Tetragonal Y2FeAu from first principles

This crystal was derived from Y2FeAg (P4/mmm; itself a constructed crystal) by replacing Ag by Au.

How was it computed?
Structure relaxed by PBEsol in the program VASP. Also run on that structure: the hybrid HSE06 (our DFT code).

Computing times, on virtual CPUs of a shared AMD EPYC server
Method | k-points | One run
PBEsol (VASP) | 11×11×5 | not given
r2SCAN (Quantum ESPRESSO) | 11×11×5 | 5.6 min on 8 CPUs
r2SCAN+SOC (VASP) | 11×11×5 | not given
MVS (VASP) | 11×11×5 | not given
HSE06 (our DFT code) | 9×9×4 | not given
PBEsol+DMFT (w2dynamics) | 14×14×8 | not given
One run is the wall time to compute the 4-atom cell from scratch, at fixed geometry with those k-points, plus any analysis of its bands, orbitals and charges, which differs between methods. DMFT's k-points and times are for primitive cells, which can have fewer atoms, and one run covers its bands and all the iterations of its loop.

The anisotropy is the energy with the spins across an axis, as a mean over such directions, less that with them along it. Here that axis is the crystal's main axis of symmetry. It is the spin-orbit part alone, with no dipolar or shape energy, for a perfectly ordered crystal at 0 K, from the magnetic force theorem on a finer k-mesh than the one listed (in the first method, 19×19×9). In tests on 17 metals, PBEsol gave the measured sign for 16, but came within a factor of two for only 10. HSE06 tends to make a metal's bands too wide and its moments too large, so a GGA is often nearer to measurement. Bulk Y2FeAu (Y2FeAu) was computed with parallel spins. At its relaxed geometry under PBEsol, one antiparallel start ends about 55 meV per magnetic atom higher, and no other order was tried.

What does the calculation predict?
Property | PBEsol | HSE06
Formation energy (eV/atom) | −0.349 | n/a
Spin moment per atom (μB) | 0.25 | 0.54
Volume per atom (Å³) | 20.27 | n/a
Magnetocrystalline anisotropy (positive for an easy axis), in meV/atom | −0.252 | n/a

It has no band gap in PBEsol. It has none in HSE06 either. With 14×14×7 k-points in place of 11×11×5, PBEsol gives a spin moment per atom of 0.20 μB. All-electron LDA (VWN) in the program FLEUR disagrees on the spin moment per atom, giving 0.00 μB. LDA in the program Quantum ESPRESSO disagrees on the spin moment per atom, giving 0.00 μB. Dynamical mean-field theory (PBEsol+DMFT in w2dynamics; U = 6.6 eV and J = 0.82 eV on Fe d) describes the paramagnet at 600 K. Such results depend on U and J. The paramagnet is a Fermi liquid. It has a mass enhancement of 1.7 and unscreened d moments of up to 0.9 μB.

What is known of its stability?
At 0 K, the machine-learned potential PET-OMat-S finds no imaginary vibration in a supercell of 64 atoms.

Where are the atoms?
The crystal is tetragonal (P4/mmm). Its primitive cell in POSCAR format:
Y2FeAu
1.0
3.406 0 0
0 3.406 0
0 0 6.989
Fe Y Au
1 2 1
Direct
0.5 0.5 0
0 0 0.2306
0 0 0.7694
0.5 0.5 0.5